Relaxed structures: amorphous SiO2/HfO2 with an oxide layer of 75% Th and 25% Li

Each slab has the added oxide between SiO2 below and HfO2 above. Learned potentials melted, quenched and relaxed it. DFT then relaxed only its middle, for up to 12 steps.

A slab (Hf24Li2O109Si24Th6), relaxed in r2SCAN:
165
Lattice="10.5 0 0 0 10.5 0 0 0 29" pbc="T T F"
O 7.487 4.775 5.063
O 4.785 4.361 5.172
O 6.222 2.207 5.335
O 2.153 3.563 5.532
O 9.976 4.324 5.496
O 9.567 6.902 5.528
Si 6.265 3.812 5.621
O 1.538 8.068 5.748
O 0.274 1.742 5.822
Si 8.825 5.439 5.826
O 9.984 9.557 5.917
O 6.051 10.086 5.895
O 8.296 1.01 5.989
Si 0.625 3.317 6.066
Si 3.409 4.463 6.055
O 2.889 5.972 6.077
O 4.306 8.141 6.152
Si 6.728 1.001 6.319
Si 10.488 8.053 6.266
Si 9.77 0.587 6.41
Si 2.859 7.511 6.517
Si 5.507 8.925 6.898
O 6.395 3.799 7.242
O 8.242 5.737 7.312
O 6.797 7.999 7.336
O 0.604 3.731 7.621
O 3.838 4.085 7.589
O 6.477 1.127 7.947
O 0.049 7.833 7.918
O 9.853 0.628 8.017
Si 7.15 6.618 8.129
O 2.609 7.785 8.1
O 4.895 9.647 8.217
Si 5.287 4.387 8.251
O 5.663 5.964 8.317
Si 5.561 0.354 9.03
Si 1.212 3.831 9.113
O 1.521 5.427 9.256
O 8.217 6.959 9.348
Si 9.607 7.881 9.312
Si 10.126 1.302 9.535
Si 1.888 7.02 9.479
O 4.294 1.199 9.577
O 2.549 3.078 9.658
O 5.197 3.692 9.697
O 0.056 2.891 9.783
O 8.908 9.24 9.833
O 8.603 1.311 10.125
Si 4.01 2.69 10.186
O 0.452 7.553 10.192
O 6.453 10.313 10.256
O 0.587 0.31 10.352
Li 2.407 10.431 10.438
Si 8.039 10.378 10.603
O 2.986 7.273 10.653
O 4.072 2.541 11.765
O 2.656 5.124 12.072
Si 3.059 6.679 12.211
O 2.513 10.013 12.221
O 8.269 10.291 12.19
O 0.62 1.925 12.463
Th 0.215 10.454 12.853
O 4.489 6.932 12.957
O 1.829 7.415 13.09
Si 4.618 2.256 13.265
Th 1.381 3.745 13.294
O 6.177 2.535 13.524
O 4.5 0.648 13.571
O 0.036 5.53 13.721
Si 3.198 10.141 13.658
O 3.549 3.042 14.166
Th 7.39 0.586 14.272
Si 1.147 6.53 14.304
Li 6.666 4.081 14.436
O 9.293 1.588 14.477
O 3.745 8.904 14.524
O 1.911 0.077 14.617
O 9.08 9.45 14.554
Hf 5.205 7.383 14.819
O 2.325 5.604 14.932
O 5.544 5.425 15.367
O 7.341 7.294 15.424
O 0.583 7.587 15.432
O 1.099 3.223 15.54
O 6.112 9.498 15.581
O 8.087 4.188 15.803
Hf 9.228 8.298 16.128
Th 3.264 3.915 16.31
O 7.417 1.523 16.428
Th 9.643 2.685 16.491
O 4.093 7.409 16.478
Th 2.236 9.017 16.487
Hf 7.193 5.677 16.63
O 4.954 2.453 16.831
Si 6.498 9.446 17.142
O 0.06 9.542 17.207
Si 6.212 1.745 17.521
O 8.823 6.666 17.488
O 8.101 9.447 17.48
O 5.859 0.184 18.005
O 2.968 5.341 18.043
O 6.01 8.144 17.993
O 2.22 2.908 18.109
O 5.87 5.342 18.198
O 2.665 10.43 18.214
O 9.733 4.257 18.307
O 2.472 7.814 18.445
Hf 4.321 6.817 18.453
O 9.609 1.576 18.708
O 6.744 2.594 18.802
Hf 9.7 9.995 19.132
Hf 9.342 6.4 19.427
Hf 2.585 1.525 19.533
O 10.271 8.108 19.473
Hf 2.404 4.388 19.719
Hf 5.872 4.066 19.814
O 4.047 2.949 19.895
Hf 9.668 3.211 19.922
Hf 2.705 9.138 19.893
O 4.49 8.114 20.031
Hf 6.482 8.85 19.97
O 7.689 7.404 20.112
O 0.998 0.019 20.216
O 7.904 4.775 20.244
O 7.886 10.291 20.207
O 1.076 2.769 20.292
O 0.631 5.403 20.264
O 4.234 5.442 20.272
O 3.991 0.181 20.36
O 2.529 4.064 21.944
O 6.031 4.06 21.942
O 9.526 4.062 21.941
O 2.533 9.313 21.948
O 6.026 9.312 21.942
O 9.528 9.311 21.945
O 2.528 1.341 22.14
O 6.026 1.34 22.141
O 9.528 1.338 22.138
O 2.529 6.591 22.139
O 6.029 6.589 22.136
O 9.529 6.59 22.139
Hf 0.778 0.228 22.429
Hf 4.277 0.226 22.43
Hf 7.776 0.227 22.427
Hf 0.778 5.478 22.426
Hf 4.278 5.477 22.425
Hf 7.778 5.477 22.425
Hf 2.528 2.814 23.529
Hf 6.028 2.814 23.529
Hf 9.527 2.815 23.526
Hf 2.53 8.062 23.531
Hf 6.029 8.063 23.527
Hf 9.529 8.063 23.53
O 0.775 4.11 23.9
O 4.279 4.109 23.9
O 7.778 4.111 23.903
O 0.777 9.359 23.904
O 4.281 9.358 23.906
O 7.775 9.36 23.901
O 0.777 1.669 23.953
O 4.276 1.667 23.955
O 7.778 1.668 23.951
O 0.779 6.918 23.953
O 4.28 6.916 23.951
O 7.779 6.918 23.951

A slab (Hf24Li2O109Si24Th6), relaxed in r2SCAN:
165
Lattice="10.5 0 0 0 10.5 0 0 0 29" pbc="T T F"
O 8.751 1.072 5.111
O 0.899 1.515 5.228
O 9.747 3.645 5.319
O 7.981 8.925 5.389
O 6.188 0.344 5.589
O 3.649 1.097 5.643
O 9.071 6.394 5.595
Si 9.928 2.061 5.699
Si 7.746 10.481 5.828
O 7.373 4.471 5.967
Si 8.949 4.845 6.1
Si 2.13 1.106 6.226
Si 8.864 7.868 6.27
O 10.311 8.581 6.349
Si 5.07 1.144 6.441
O 5.533 2.681 6.607
O 1.906 10.106 6.803
Si 6.373 3.944 7.118
O 9.815 1.931 7.328
O 8.029 0.079 7.434
O 2.064 2.247 7.36
O 5.334 5.141 7.459
Si 0.784 9.171 7.486
O 9.45 4.824 7.657
O 8.181 7.773 7.755
O 4.922 0.519 7.941
O 1.421 7.861 8.172
Si 9.256 0.728 8.267
O 7.304 3.575 8.412
O 10.433 10.126 8.498
O 3.167 4.187 8.608
Si 4.35 5.271 8.727
Si 2.384 2.801 8.823
O 3.718 6.763 8.807
Si 8.463 4.608 8.94
Si 7.656 7.502 9.233
Si 2.204 7.116 9.345
O 6.185 8.136 9.289
O 7.667 5.912 9.412
Si 4.554 0.693 9.495
O 8.808 1.355 9.679
O 3.109 1.543 9.655
O 1.255 5.83 9.734
O 1.24 3.152 9.928
O 5.133 4.976 10.09
O 5.631 1.662 10.171
O 9.48 4.305 10.165
O 4.41 9.743 10.197
Si 0.547 4.57 10.455
O 8.496 8.143 10.463
O 2.298 8.16 10.541
Si 5.314 8.422 10.625
Si 8.73 1.384 11.32
O 4.797 7.083 11.267
Si 5.778 2.2 11.722
Si 4.913 5.346 11.713
Si 8.042 8.9 11.846
O 6.374 9.084 11.759
O 8.679 10.359 11.787
O 10.108 1.972 11.94
O 7.425 2.18 11.902
O 5.134 3.615 12.047
O 0.827 4.681 12.05
Si 2.208 8.572 12.103
Th 1.708 1.571 12.191
O 3.301 5.314 12.155
O 1.33 9.938 12.172
O 4.941 1.111 12.612
O 1.442 7.229 12.722
O 3.595 8.894 12.825
Si 1.916 5.643 12.872
O 5.927 5.727 12.976
O 8.442 8.158 13.18
Li 10.221 7.702 13.465
Hf 5.247 9.803 13.591
O 7.012 0.023 14.254
O 1.807 2.021 14.264
O 1.843 5.316 14.427
Hf 6.257 6.134 14.824
O 5.813 8.182 14.851
O 10.468 8.711 14.934
O 4.307 0.025 15.174
O 8.232 6.607 15.381
O 9.174 0.723 15.532
Th 8.271 9.005 15.537
Th 7.178 1.88 15.648
O 7.048 4.358 15.659
O 1.532 0.157 15.948
Hf 3.33 1.619 15.939
Hf 0.246 1.852 15.89
O 9.498 3.425 15.945
O 4.939 2.759 16.091
O 4.751 5.635 16.075
Si 0.947 9.146 16.145
O 2.197 8.113 16.293
Th 2.428 5.779 16.527
O 1.943 3.056 16.731
Hf 8.823 5.188 16.656
O 6.779 0.104 17.024
Th 4.818 9.033 17.045
O 0.012 6.057 17.398
O 6.777 7.937 17.357
O 10.429 9.097 17.439
Hf 5.874 4.183 17.48
O 3.639 0.745 17.651
O 0.147 1.502 17.883
O 6.989 2.543 17.872
O 7.431 5.479 18.091
O 3.634 7.173 18.063
Li 2.094 8.182 18.643
Hf 1.212 3.019 18.692
O 2.034 4.927 18.725
O 4.537 4.421 18.834
O 5.212 9.695 19.146
Hf 6.95 0.782 19.206
Hf 7.22 7.54 19.243
O 10.139 4.009 19.287
O 8.014 9.431 19.296
Hf 0.16 5.865 19.53
O 2.013 9.759 19.482
Th 10.262 10.257 19.455
Hf 3.629 0.429 19.653
Hf 3.716 5.985 19.664
O 8.743 1.388 19.968
O 2.07 1.911 20.049
O 9.053 7.027 19.979
O 5.337 1.638 20.073
O 1.824 6.967 20.104
O 5.455 6.997 20.08
O 0.136 0.48 21.729
O 3.638 0.475 21.727
O 7.142 0.474 21.728
O 0.144 5.731 21.735
O 3.636 5.723 21.732
O 7.137 5.725 21.73
O 0.139 3.008 21.921
O 3.639 3.001 21.924
O 7.141 3.001 21.923
O 0.141 8.257 21.923
O 3.639 8.25 21.926
O 7.141 8.251 21.924
Hf 1.887 1.89 22.21
Hf 5.388 1.888 22.211
Hf 8.891 1.889 22.213
Hf 1.889 7.138 22.218
Hf 5.389 7.137 22.215
Hf 8.891 7.14 22.214
Hf 0.14 4.474 23.315
Hf 3.638 4.473 23.315
Hf 7.14 4.472 23.313
Hf 0.14 9.726 23.314
Hf 3.64 9.724 23.312
Hf 7.141 9.724 23.313
O 1.888 0.519 23.682
O 5.389 0.516 23.684
O 8.888 0.517 23.688
O 1.887 3.324 23.739
O 5.39 3.324 23.738
O 8.891 3.325 23.741
O 1.889 5.767 23.694
O 5.388 5.766 23.688
O 8.887 5.766 23.685
O 1.889 8.578 23.742
O 5.39 8.575 23.738
O 8.891 8.575 23.741

A slab (Hf24Li2O109Si24Th6), relaxed in r2SCAN:
165
Lattice="10.5 0 0 0 10.5 0 0 0 30" pbc="T T F"
O 8.5 3.417 5.321
O 6.526 1.433 5.839
Si 7.221 2.867 6.24
O 3.839 0.305 6.409
O 5.876 3.805 6.453
Si 9.366 3.855 6.71
Si 5.399 0.698 6.805
O 0.466 3.497 6.93
O 9.153 5.465 6.863
O 6.089 9.77 7.073
O 1.533 9.385 7.26
Si 2.679 0.043 7.557
O 8.234 2.994 7.593
O 3.312 3.668 7.553
O 7.688 7.738 7.651
O 1.906 1.447 7.788
Si 4.943 3.433 7.764
Si 1.785 3.06 7.855
O 5.182 1.82 7.996
Si 8.811 6.591 7.984
O 10.291 7.312 8.176
Si 6.584 8.789 8.241
Si 1.046 8.331 8.439
O 5.672 4.279 8.944
O 2.461 7.602 8.882
O 5.242 8.067 8.863
O 3.459 9.999 8.903
O 8.081 5.749 9.181
O 7.314 9.8 9.289
O 1.367 3.552 9.352
Si 3.756 8.474 9.434
O 0.505 9.265 9.653
Si 6.828 4.971 9.916
Li 6.341 2.176 10.546
O 7.577 3.754 10.728
Si 1.116 3.76 10.906
Si 7.57 9.727 10.902
O 6.015 5.793 11.024
O 3.681 8.395 11.014
O 10.12 3.248 11.206
O 1.176 5.358 11.242
Si 0.08 9.326 11.227
O 9.112 9.983 11.19
O 6.742 0.502 11.515
O 2.252 2.92 11.647
O 7.119 8.405 11.637
O 4.713 1.812 11.72
O 0.066 7.755 11.755
Si 8.795 3.884 11.878
O 4.323 4.321 12.168
O 9.191 5.493 12.166
Si 0.202 6.202 12.221
O 0.854 10.375 12.182
Si 3.65 2.86 12.446
Si 5.35 5.517 12.549
Si 5.534 0.693 12.621
Si 4.009 8.383 12.583
O 5.069 7.148 12.87
O 4.679 9.84 12.926
O 8.286 3.022 13.097
O 6.713 5.285 13.454
O 2.827 8.018 13.561
Si 0.524 0.612 13.66
O 0.766 5.934 13.741
Th 7.559 7.61 13.709
O 0.389 2.179 13.918
O 3.388 2.255 13.887
O 6.052 1.236 14.024
O 9.566 0.07 14.286
O 9.637 7.808 14.44
O 4.579 5.234 14.469
O 1.637 10.421 14.638
Li 1.794 3.08 14.681
Th 8.072 1.872 14.941
O 7.044 9.285 14.962
Si 6.113 5.064 15.127
Si 0.044 6.614 15.064
Th 3.353 6.93 15.51
O 6.85 3.723 15.605
Th 3.611 0.663 15.708
O 6.66 6.538 15.658
O 1.153 7.515 15.864
O 9.669 5.631 15.957
O 4.49 8.675 16.072
Th 10.39 9.539 16.298
O 3.183 2.832 16.396
O 2.18 5.268 16.79
Hf 6.417 8.926 16.819
O 8.918 0.841 16.922
O 4.788 5.114 16.921
O 5.472 0.341 17.006
O 1.812 0.222 17.09
Si 3.401 4.229 17.103
O 8.543 8.364 17.068
Th 8.672 6.211 17.963
O 6.427 7.333 18.333
O 0.234 7.342 18.478
O 10.469 4.69 18.725
O 3.429 6.932 18.703
O 3.551 1.685 18.82
O 3.369 4.316 18.757
O 6.942 4.716 18.795
O 6.922 9.759 18.76
O 10.442 10.056 18.817
Hf 8.551 0.561 18.93
O 6.906 1.823 18.86
O 3.566 9.683 18.924
Hf 5.194 5.807 18.999
Hf 1.629 5.915 18.986
Hf 1.925 0.433 19.068
Hf 5.245 0.629 19.169
O 9.039 2.122 20.022
O 1.487 2.128 20.141
O 8.647 7.353 20.073
Hf 10.412 8.479 20.23
Hf 7 3.32 20.26
Hf 10.422 3.513 20.349
Hf 3.457 8.294 20.339
Hf 6.912 8.387 20.311
Hf 3.435 3.071 20.361
O 1.636 7.284 20.535
O 5.211 2.08 20.646
O 5.227 7.215 20.565
O 1.749 4.634 20.738
O 5.143 4.559 20.686
O 8.648 9.835 20.723
O 1.702 9.78 20.757
O 5.287 9.802 20.786
O 8.664 4.504 20.854
O 3.444 3.405 22.429
O 6.941 3.409 22.432
O 10.447 3.413 22.427
O 3.446 8.657 22.42
O 6.946 8.66 22.424
O 10.445 8.662 22.428
O 3.447 0.683 22.623
O 6.947 0.688 22.617
O 10.447 0.689 22.615
O 3.445 5.931 22.616
O 6.947 5.935 22.619
O 10.444 5.939 22.626
Hf 1.692 4.82 22.911
Hf 5.195 4.816 22.91
Hf 8.696 4.823 22.913
Hf 1.696 10.071 22.907
Hf 5.197 10.07 22.907
Hf 8.697 10.072 22.907
Hf 3.446 2.154 24.013
Hf 6.947 2.154 24.013
Hf 10.447 2.156 24.009
Hf 3.447 7.404 24.004
Hf 6.947 7.407 24.008
Hf 10.446 7.409 24.013
O 1.695 1.005 24.436
O 5.199 1.007 24.434
O 8.697 1.006 24.435
O 1.692 3.448 24.385
O 5.191 3.449 24.389
O 8.698 3.447 24.383
O 1.698 6.258 24.437
O 5.196 6.258 24.43
O 8.694 6.259 24.441
O 1.698 8.699 24.379
O 5.195 8.699 24.378
O 8.695 8.701 24.381

A slab (Hf24Li2O109Si24Th6), relaxed in r2SCAN:
165
Lattice="10.5 0 0 0 10.5 0 0 0 29" pbc="T T F"
O 1.021 2.878 5.182
O 8.848 3.365 5.162
O 9.662 0.844 5.313
O 3.728 3.622 5.348
O 8.934 8.699 5.31
O 1.872 5.429 5.369
O 8.555 5.945 5.392
O 6.349 4.383 5.644
O 5.6 1.878 5.65
Si 10.038 2.383 5.702
Si 2.183 3.877 5.778
Si 7.954 4.515 5.908
O 3.03 7.819 5.996
Si 8.817 10.15 6.044
Si 5.149 3.364 6.096
Si 9.135 7.288 6.111
O 4.617 9.996 6.165
O 7.244 10.468 6.161
Si 1.817 6.752 6.324
O 0.26 7.228 6.289
Si 5.798 0.552 6.541
Si 4.233 8.568 6.831
O 5.679 7.827 7.026
O 10.024 2.492 7.33
O 2.139 3.711 7.399
O 8.171 4.303 7.524
O 8.223 7.359 7.47
O 9.385 9.998 7.546
O 4.959 3.397 7.724
O 2.187 6.271 7.836
O 5.723 0.973 8.123
Si 6.803 7.678 8.195
Si 9.48 3.697 8.272
O 3.749 8.803 8.345
O 1.15 9.013 8.343
O 0.044 4.913 8.374
Si 1.66 4.864 8.431
Si 10.202 9.527 8.827
Si 4.997 2.22 8.852
O 3.434 1.914 9.111
O 6.747 8.989 9.198
Si 2.462 8.941 9.299
O 6.434 6.664 9.449
O 10.172 0.413 9.665
O 9.381 3.05 9.762
O 9.575 8.406 9.805
O 2.317 4.736 9.888
O 2.34 10.3 10.127
O 5.662 2.467 10.33
Si 2.671 1.315 10.393
Si 10.242 1.803 10.405
O 2.471 7.873 10.498
Si 6.378 7.989 10.475
O 1.306 2.188 10.562
O 4.986 8.239 11.21
Si 2.799 4.822 11.429
Si 9.196 8.156 11.376
O 7.574 8.019 11.543
O 3.663 1.308 11.659
Si 4.842 2.436 11.78
O 4.005 3.817 11.788
Si 3.517 7.766 11.764
O 9.592 1.705 11.881
O 9.859 6.808 11.912
O 3.511 6.165 11.955
O 9.622 9.484 12.196
O 1.556 4.573 12.423
Th 9.666 4.727 12.652
Si 9.792 0.412 12.899
O 5.568 2.179 13.178
O 3.209 8.472 13.155
O 0.834 0.497 13.394
O 7.704 4.925 13.423
O 8.732 0.688 14.047
O 2.452 2.386 14.444
O 0.026 4.829 14.558
Si 1.569 1.052 14.729
Th 2.444 4.792 14.742
O 4.553 6.336 14.746
O 2.769 0.068 15.234
Th 4.65 1.596 15.228
Th 6.343 5.092 15.154
Th 3.707 8.35 15.392
O 4.497 3.732 15.499
O 5.403 10.008 15.739
O 0.418 1.214 15.874
Hf 8.891 1.229 15.947
O 2.168 6.712 15.921
O 7.687 2.897 16.008
O 7.284 6.898 16.133
Li 8.74 8.212 16.118
Li 10.186 4.501 16.36
O 1.525 3.993 16.604
O 8.157 10.008 16.555
O 2.343 8.88 17.424
Hf 6.414 9.884 17.522
O 6.136 1.444 17.72
O 6.344 4.798 17.679
O 9.475 7.5 17.703
O 3.525 1.528 17.83
O 4.898 8.338 17.796
O 8.974 1.723 17.95
O 8.915 4.792 17.968
Hf 7.604 6.495 18.041
Hf 7.486 3.139 18.134
O 3.646 4.948 18.07
Hf 2.362 3.3 18.221
Th 2.089 6.75 18.242
Hf 2.141 0.031 18.449
O 7.328 8.439 18.746
O 1.138 1.836 18.928
O 0.346 9.944 19.111
O 1.221 4.632 19.168
Hf 4.85 1.477 19.541
Hf 9.478 8.444 19.478
Hf 4.913 4.856 19.582
O 5.781 10.213 19.573
Hf 9.852 1.272 19.655
O 6.079 3.13 19.685
Hf 9.936 5.11 19.72
O 6.164 6.404 19.666
Hf 5.296 8.201 19.745
O 0.517 6.994 19.758
O 8.861 3.202 20.046
O 3.631 6.803 20.037
O 3.248 10.355 20.037
O 3.523 3.167 20.061
O 8.585 6.607 20.116
O 8.609 10.262 20.157
O 9.849 1.461 21.738
O 9.849 4.956 21.742
O 9.85 8.462 21.74
O 4.602 1.464 21.757
O 4.6 4.962 21.757
O 4.602 8.458 21.756
O 2.074 1.46 21.945
O 7.32 1.457 21.941
O 2.075 4.957 21.947
O 7.32 4.959 21.935
O 2.076 8.461 21.946
O 7.321 8.457 21.932
Hf 3.192 3.208 22.243
Hf 8.438 3.209 22.22
Hf 3.192 6.71 22.24
Hf 8.44 6.708 22.22
Hf 3.19 10.211 22.239
Hf 8.438 10.208 22.219
Hf 0.597 1.458 23.328
Hf 5.856 1.456 23.339
Hf 0.601 4.955 23.33
Hf 5.857 4.958 23.336
Hf 0.601 8.459 23.327
Hf 5.858 8.455 23.334
O 4.562 3.212 23.716
O 9.807 3.207 23.695
O 4.561 6.709 23.716
O 9.808 6.709 23.694
O 4.561 10.211 23.711
O 9.805 10.214 23.693
O 1.749 3.205 23.764
O 7.005 3.209 23.753
O 1.747 6.708 23.756
O 7.006 6.708 23.75
O 1.746 10.208 23.76
O 7.005 10.202 23.753

A slab (Hf24Li2O109Si24Th6), relaxed in r2SCAN:
165
Lattice="10.5 0 0 0 10.5 0 0 0 29" pbc="T T F"
O 0.058 4.29 5.085
O 0.013 8.662 5.077
O 9.067 2.102 5.194
O 8.322 10.027 5.156
O 1.52 6.485 5.328
O 8.272 7.332 5.351
O 2.578 8.879 5.417
O 6.614 1.457 5.475
O 2.605 4.09 5.45
O 8.034 4.657 5.547
Si 9.034 8.709 5.726
Si 8.101 0.973 5.83
Si 9.26 3.594 5.754
Si 1.323 4.971 5.825
Si 1.286 8.006 5.805
O 4.821 10.1 5.84
O 4.25 2.17 5.934
O 4.728 7.453 5.971
Si 5.319 1.043 6.33
O 4.949 4.838 6.273
Si 3.943 8.838 6.267
Si 3.852 3.66 6.362
Si 8.076 6.075 6.354
Si 5.199 6.271 6.977
O 6.773 6.34 7.238
O 9.481 3.463 7.371
O 9.29 6.03 7.436
O 1.049 8.034 7.418
O 9.126 8.83 7.351
O 8.233 0.871 7.452
O 1.112 4.947 7.453
O 3.565 8.89 7.846
O 5.707 0.946 7.92
O 3.523 3.583 7.923
Si 10.117 4.784 8.075
O 0.24 10.288 8.348
O 4.507 6.543 8.424
Si 10.39 8.672 8.354
Si 7.152 0.854 8.672
O 1.491 1.993 8.699
Li 7.337 8.208 8.909
Si 4.314 8.062 9.081
Si 2.731 2.943 9.162
Si 0.4 1.022 9.341
O 5.73 8.638 9.393
O 7.161 2.259 9.498
O 9.723 2.098 9.622
O 2.065 4.27 9.746
O 9.889 5.067 9.653
O 7.678 10.266 9.808
O 10.258 8.252 9.88
O 3.551 2.243 10.39
O 3.312 8.008 10.401
Si 8.419 2.456 10.467
O 0.603 0.266 10.774
O 8.338 3.852 11.248
O 1.541 6.246 11.179
Si 0.073 9.276 11.167
Si 1.867 4.693 11.251
Si 9.597 4.898 11.268
Si 7.86 10.323 11.478
Si 2.386 7.548 11.633
O 8.421 1.39 11.707
O 0.437 3.975 11.717
O 9.119 9.36 11.862
Si 3.901 2.669 11.96
O 1.247 8.644 12.034
O 3.108 4.147 12.122
O 5.486 2.672 12.184
O 9.299 6.002 12.363
O 6.725 10.274 12.55
O 3.037 7.087 13.027
O 3.135 1.845 13.147
Th 7.071 2.213 13.694
Th 0.858 2.665 13.879
O 1.197 5.116 14.039
O 0.541 0.621 14.162
O 9.118 3.474 14.262
Si 2.262 6.357 14.31
Li 7.07 9.652 14.26
Th 9.431 5.766 14.742
O 5.543 3.424 14.832
O 1.164 7.423 14.889
O 6.085 0.724 14.976
O 3.533 5.856 15.159
O 8.659 10.307 15.262
Th 3.986 1.46 15.461
O 6.857 6.097 15.47
Th 0.283 9.437 15.614
O 1.973 3.031 15.752
Hf 5.194 5.032 15.936
O 9.065 7.562 15.932
O 2.489 10.325 16.052
Th 7.622 0.228 17.159
O 4.194 3.102 17.15
O 9.006 5.005 17.175
O 4.672 0.485 17.42
O 6.598 2.212 17.419
Hf 7.657 6.826 17.356
O 6.771 8.649 17.471
Hf 2.235 3.651 17.689
O 6.443 5.002 17.652
O 4.005 5.609 17.666
O 1.457 8.503 17.687
O 9.153 1.998 17.835
O 1.337 5.514 17.787
O 1.925 1.591 17.976
O 9.863 10.082 17.971
Hf 7.922 3.548 18.113
Hf 2.825 10.183 18.081
Hf 2.67 6.961 18.382
O 4.009 8.532 18.398
O 9.266 7.144 18.682
Hf 4.934 2.044 18.778
O 0.572 3.466 18.941
Hf 0.199 1.454 19.081
O 6.404 6.9 19.24
Hf 10.34 5.401 19.333
Hf 0.001 8.661 19.293
Hf 5.207 5.231 19.352
Hf 5.781 8.802 19.424
O 6.92 10.497 19.53
O 3.532 3.597 19.586
O 3.79 0.703 19.747
O 6.255 3.389 19.656
O 1.395 10.143 19.73
O 8.686 4.098 19.89
O 1.197 7.093 19.874
O 3.656 6.383 20.111
O 9.443 1.165 20.721
O 1.427 1.803 20.962
O 4.462 9.15 21.002
O 1.154 4.922 21.066
O 9.452 6.055 21.157
O 9.624 8.886 21.213
O 6.035 5.269 21.273
O 6.94 8.643 21.354
Hf 2.543 3.438 21.519
Hf 7.527 3.751 21.54
Hf 2.829 0.093 21.554
Hf 7.969 10.489 21.622
O 6.832 1.829 21.695
Hf 2.435 6.7 21.776
O 1.977 8.669 21.89
O 3.856 1.989 22.046
Hf 8.107 7.173 22.302
Hf 0.027 1.674 22.464
O 3.471 4.895 22.525
O 9.16 3.169 22.586
Hf 10.315 4.982 22.682
Hf 5.315 8.809 22.757
Hf 0.2 8.953 22.923
O 8.037 5.245 22.988
O 4.018 7.223 22.983
O 9.349 0.131 23.13
O 1.347 0.225 23.075
Hf 5.442 1.579 23.127
O 1.123 3.362 23.107
Hf 5.325 5.482 23.088
O 0.899 6.642 23.168
O 6.633 10.39 23.248
O 4.12 10.371 23.287
O 6.404 7.195 23.521
O 5.772 3.53 23.602
O 9.166 7.931 23.695

A slab (Hf24Li2O109Si24Th6), relaxed in r2SCAN:
165
Lattice="10.5 0 0 0 10.5 0 0 0 29" pbc="T T F"
O 4.976 3.59 5.272
O 7.311 4.863 5.324
O 5.118 6.359 5.332
O 6.064 8.851 5.384
O 5.819 0.955 5.473
O 8.28 0.032 5.605
O 8.697 2.614 5.578
O 0.345 1.408 5.651
O 3.318 1.573 5.75
Si 5.746 4.946 5.788
Si 4.845 2.131 6.024
O 3.46 8.271 5.987
Si 6.719 10.214 6.009
Si 8.514 4.124 6.136
O 9.864 5.05 6.082
Si 5.002 7.804 6.062
Si 9.296 1.217 6.154
Si 1.825 1.175 6.328
O 1.703 10.051 6.334
O 1.164 7.209 6.539
Si 2.095 8.552 6.814
Si 0.31 5.913 7.113
O 5.679 4.941 7.421
O 5.481 2.404 7.534
O 1.847 2.175 7.616
O 7.958 3.794 7.632
O 6.62 9.999 7.646
O 5.318 7.782 7.662
O 9.252 0.925 7.784
O 1.253 4.799 7.846
Si 6.4 3.652 8.105
O 9.771 6.56 8.139
O 2.117 8.838 8.413
Si 1.799 3.466 8.595
Si 5.643 9.071 8.595
O 8.858 8.914 8.813
O 4.357 10.012 8.913
Si 8.6 10.464 8.879
O 3.295 3.334 9.261
Si 9.597 7.532 9.444
Si 2.894 9.678 9.558
O 6.384 3.687 9.681
O 0.771 3.252 9.765
O 2.428 0.678 9.921
O 6.34 8.667 9.981
O 8.217 0.587 10.261
Si 3.198 2.07 10.327
O 0.351 8.12 10.258
O 8.755 6.67 10.515
O 4.774 1.779 10.616
O 2.828 8.644 10.786
Li 0.401 4.601 10.897
Si 5.776 3.001 11.01
Si 1.553 7.751 11.346
O 1.678 6.131 11.411
Si 6.344 8.834 11.619
O 2.535 2.569 11.677
O 7.074 2.38 11.774
Si 7.677 0.888 11.859
Li 3.416 5.169 11.887
O 5.047 4.059 11.958
O 6.397 10.392 12
Si 8.399 6.777 12.127
O 5.142 7.993 12.24
O 7.727 8.278 12.246
O 7.411 5.602 12.518
O 0.355 3.983 12.767
Si 1.691 3.055 12.925
O 1.319 8.184 12.876
O 8.785 0.716 12.989
O 9.608 6.957 13.151
O 3.506 6.303 13.452
Si 4.495 7.53 13.661
O 2.745 3.936 13.787
O 1.266 1.849 13.892
Th 1.117 6.173 13.93
Th 6.067 4.566 13.977
O 3.792 8.8 14.326
Th 9.553 2.62 14.535
O 7.438 2.944 14.515
O 5.655 6.966 14.684
Th 9.204 9.1 14.928
O 9.333 4.975 14.956
O 4.559 0.749 15.525
Th 2.939 2.542 15.641
O 9.768 0.599 15.697
O 4.849 3.88 15.726
O 0.539 7.766 15.668
O 8.222 7.291 15.858
O 1.847 0.419 16.029
O 1.003 3.691 16.003
Hf 3.324 9.669 15.964
O 7.133 9.698 15.999
Si 8.604 5.741 16.129
O 7.09 5.24 16.546
Hf 6.094 0.637 16.894
Th 5.949 7.518 16.916
O 3.021 8.062 17.163
O 7.043 2.368 17.365
Hf 0.35 0.623 17.493
O 9.532 5.607 17.486
O 9.768 9.219 17.492
O 4.852 9.613 17.526
O 4.469 2.276 17.624
O 9.697 2.441 17.599
Hf 5.71 3.957 17.663
O 4.713 5.774 17.67
O 1.635 5.855 17.694
Hf 0.943 7.784 17.814
O 1.729 2.113 18.023
Hf 0.664 4.046 17.983
O 1.64 9.783 18.399
O 7.31 0.295 18.742
O 7.442 7.53 18.68
Hf 8.324 2.262 19.002
O 7.302 4.178 19.101
Hf 3.227 5.905 19.113
Hf 8.592 9.272 19.133
Hf 3.328 2.383 19.246
Hf 8.481 5.795 19.241
Hf 3.455 9.145 19.159
O 2.157 4.131 19.383
O 9.779 0.565 19.502
O 2.11 7.546 19.534
O 4.658 3.978 19.573
O 9.822 4.112 19.627
O 9.873 7.514 19.567
O 4.662 7.557 19.61
O 4.18 0.54 19.681
O 3.413 2.296 21.268
O 8.665 2.292 21.267
O 3.416 5.789 21.263
O 8.663 5.794 21.263
O 3.413 9.305 21.26
O 8.662 9.304 21.259
O 0.689 2.294 21.466
O 5.939 2.291 21.457
O 0.686 5.791 21.46
O 5.937 5.787 21.464
O 0.686 9.295 21.456
O 5.936 9.29 21.46
Hf 4.82 0.541 21.749
Hf 10.074 7.544 21.747
Hf 10.07 0.544 21.751
Hf 4.821 4.037 21.754
Hf 10.072 4.04 21.755
Hf 4.826 7.539 21.75
Hf 7.404 2.288 22.849
Hf 2.159 5.791 22.846
Hf 7.409 5.788 22.848
Hf 2.158 9.296 22.844
Hf 7.409 9.293 22.846
Hf 2.157 2.292 22.854
O 3.447 0.544 23.222
O 8.696 0.54 23.224
O 3.448 4.043 23.226
O 8.696 4.043 23.223
O 3.45 7.545 23.216
O 8.701 7.545 23.216
O 1.005 0.541 23.278
O 6.253 0.541 23.275
O 1.008 4.045 23.28
O 6.256 4.036 23.279
O 1.011 7.543 23.269
O 6.262 7.539 23.275
